Relaxed point defects in Y2Si2O7 (C2/m)

Each is one defect in a periodic cell, named by the atoms that it adds and removes. Nearby atoms may have rearranged, and its site needn't be the most stable one. Unless it was free, the lattice is the bulk crystal's, which may come from another functional.

One interstitial Ca atom (CaO42Si12Y12, charge +2), loosely relaxed in r2SCAN:
67
Lattice="1.9284 0 -9.2661 0.9642 -8.9924 -4.633 -10.3257 -4.4962 0.007" pbc="T T T"
O -5.923 -12.086 -12.907
O -2.618 -10.35 -12.692
O 0.013 -8.843 -12.543
Si -2.979 -8.897 -12.005
O -7.874 -13.199 -11.654
O -4.55 -8.893 -11.641
Si -6.116 -8.962 -11.18
Si 0.914 -8.846 -11.191
O -2.137 -8.847 -10.615
O 1.338 -4.472 -10.64
O -6.405 -10.296 -10.286
O -6.385 -7.618 -10.293
O -2.935 -5.91 -10.257
O 0.511 -7.646 -10.179
Y -5.046 -11.736 -9.262
Y -8.365 -7.225 -9.262
Y -4.967 -6.229 -9.224
Y 1.892 -6.172 -9.237
Y -1.528 -7.277 -9.148
Y -1.551 -1.727 -8.822
O -3.646 -10.275 -8.291
O -7.058 -12.134 -8.207
O -7.013 -5.778 -8.236
O -0.243 -5.757 -8.185
O 0.003 -3.11 -8.209
O -3.519 -7.608 -8.092
O -0.957 -9.257 -7.995
O -4.349 -4.454 -7.98
O -7.861 -8.959 -7.929
Si -7.255 -4.409 -7.385
Si -3.917 -8.98 -7.318
Si -0.415 -4.402 -7.308
O -5.471 -8.895 -6.885
O -1.994 -4.004 -6.898
Si -0.123 -9.052 -6.587
Si -3.592 -4.392 -6.557
Si -7.066 -8.945 -6.519
O -6.462 -4.464 -5.977
O -3.04 -9.219 -5.945
O 0.382 -4.482 -5.908
O -0.464 -7.659 -5.821
O -0.307 -1.316 -5.848
O -7.338 -10.299 -5.657
O -3.786 -5.759 -5.705
O -7.387 -7.608 -5.643
O -4.012 -3.105 -5.644
Y -2.369 -1.748 -5.215
Y -2.482 -7.271 -4.76
Y -5.908 -11.723 -4.684
Y 0.967 -6.262 -4.656
Y -5.922 -6.192 -4.682
Y -9.347 -7.238 -4.584
O -4.533 -7.669 -3.731
O -1.072 -5.913 -3.658
O -1.257 -3.176 -3.664
O -7.92 -5.823 -3.617
O -8.906 -8.99 -3.293
O -5.382 -4.485 -3.272
Si -1.376 -4.587 -2.788
Si -8.246 -4.51 -2.709
O -2.977 -4.597 -2.352
Ca -3.016 -2.228 -2.394
O -9.827 -4.631 -2.273
Si -4.564 -4.597 -1.877
O -7.395 -4.489 -1.323
O -4.675 -3.179 -1.01
O -1.469 -1.343 -0.982

One interstitial Ca atom (CaO42Si12Y12), loosely relaxed in r2SCAN:
67
Lattice="1.9284 0 -9.2661 0.9642 -8.9924 -4.633 -10.3257 -4.4962 0.007" pbc="T T T"
O -2.511 -10.314 -12.922
O -5.98 -12.011 -12.817
O 0.029 -8.922 -12.678
Si -2.848 -8.984 -12.041
O -4.436 -9.096 -11.694
O 2.403 -8.695 -11.543
Si 0.79 -8.832 -11.256
Si -5.984 -9.008 -11.224
O -2.069 -8.947 -10.629
O 1.337 -4.372 -10.593
O -6.344 -10.335 -10.352
O 0.414 -7.528 -10.367
O -6.243 -7.675 -10.311
O -3.117 -5.867 -10.279
Y 1.915 -6.174 -9.364
Y -1.526 -1.703 -9.357
Y -1.578 -7.202 -9.313
Y -4.931 -11.698 -9.244
Y -5.038 -6.202 -9.216
Y 1.76 -2.643 -8.725
O -7.005 -12.077 -8.277
O -3.403 -10.359 -8.293
O -3.645 -7.678 -8.257
O -0.1 -5.881 -8.278
O -0.418 -3.244 -8.253
O -7.03 -5.66 -8.232
O -0.969 -8.931 -7.962
O -7.773 -9.063 -7.944
O -4.439 -4.46 -7.943
Si -3.811 -9.053 -7.412
Si -0.534 -4.607 -7.374
Si -7.3 -4.343 -7.309
O -5.366 -9.4 -7.046
O 1.433 -8.995 -7.006
O -2.078 -4.823 -6.909
Si -6.901 -9.13 -6.583
Si -0.158 -8.896 -6.556
Si -3.645 -4.531 -6.541
O -3.013 -8.943 -6.009
O 0.325 -4.512 -6.001
O -6.495 -4.45 -5.908
O -0.472 -1.191 -5.755
O -6.972 -7.751 -5.725
O -0.413 -7.563 -5.675
O -3.856 -3.154 -5.704
O -7.36 -10.372 -5.645
O -4.019 -5.841 -5.649
Y -9.153 -7.06 -5.41
Y -2.485 -7.18 -4.713
Y -2.444 -1.71 -4.724
Y -5.914 -11.721 -4.626
Y -9.368 -10.618 -4.568
Y -5.917 -6.214 -4.558
O -4.477 -7.626 -3.616
O -1.084 -5.854 -3.559
O -8.014 -5.789 -3.646
O -1.437 -3.219 -3.535
O -8.797 -8.854 -3.32
O -5.365 -4.449 -3.297
Si -8.255 -4.416 -2.771
Si -1.526 -4.575 -2.651
Ca 0.435 -2.431 -2.445
O -3.04 -4.842 -2.133
Si -4.621 -4.546 -1.865
O -7.468 -4.449 -1.355
O -4.847 -3.168 -1.036
O -1.352 -1.278 -1.046

One interstitial Ca atom (CaO42Si12Y12, charge +1, atomic moments summing to 0.7 μB), relaxed in r2SCAN:
67
Lattice="1.9284 0 -9.2661 0.9642 -8.9924 -4.633 -10.3257 -4.4962 0.007" pbc="T T T"
O -5.878 -12.083 -12.91
O -2.772 -10.275 -12.817
O 0.046 -8.868 -12.535
Si -3.001 -8.877 -12.001
O -7.851 -13.1 -11.696
O -4.552 -8.768 -11.557
Si -6.12 -8.947 -11.151
Si 0.954 -8.827 -11.191
O -2.131 -8.91 -10.631
O 1.342 -4.488 -10.617
O -6.382 -10.291 -10.27
O -6.454 -7.608 -10.282
O -2.916 -5.909 -10.277
O 0.515 -7.601 -10.221
Y -5.019 -11.743 -9.283
Y -4.972 -6.251 -9.269
Y -1.526 -7.331 -9.181
Y 1.911 -6.188 -9.229
Y 1.918 -2.724 -9.248
Y -1.611 -1.773 -8.768
O -7.018 -12.142 -8.227
O -3.78 -10.254 -8.236
O -7.027 -5.773 -8.247
O -0.196 -5.828 -8.178
O -0.037 -3.176 -8.193
O -3.538 -7.599 -8.134
O -0.943 -9.193 -7.977
O -4.359 -4.493 -8.01
O -7.867 -8.959 -7.923
Si -7.242 -4.401 -7.398
Si -3.96 -8.932 -7.301
Si -0.409 -4.483 -7.294
O -2 -4.21 -6.883
O -5.497 -8.762 -6.83
Si -0.106 -9.012 -6.577
Si -3.615 -4.476 -6.579
Si -7.089 -8.928 -6.506
O -3.055 -9.16 -5.951
O -6.467 -4.49 -5.984
O 0.389 -4.506 -5.891
O -0.452 -7.64 -5.774
O -7.347 -10.304 -5.676
O -3.843 -5.827 -5.714
O -4.005 -3.162 -5.694
O -0.138 -1.245 -5.747
O -7.433 -7.606 -5.624
Y -2.285 -1.849 -5.345
Y -5.906 -11.729 -4.734
Y -2.481 -7.299 -4.727
Y -5.93 -6.222 -4.685
Y -9.355 -10.772 -4.612
Y -9.347 -7.247 -4.535
O -4.521 -7.621 -3.68
O -1.083 -5.903 -3.641
O -7.912 -5.835 -3.6
O -1.191 -3.183 -3.648
O -8.875 -9.022 -3.277
O -5.367 -4.499 -3.297
Si -1.368 -4.573 -2.77
Si -8.238 -4.506 -2.724
O -2.969 -4.539 -2.351
Ca -3.011 -2.128 -2.439
O -9.815 -4.551 -2.295
Si -4.559 -4.587 -1.893
O -7.393 -4.51 -1.34
O -4.717 -3.183 -1.031
O -1.423 -1.318 -0.991
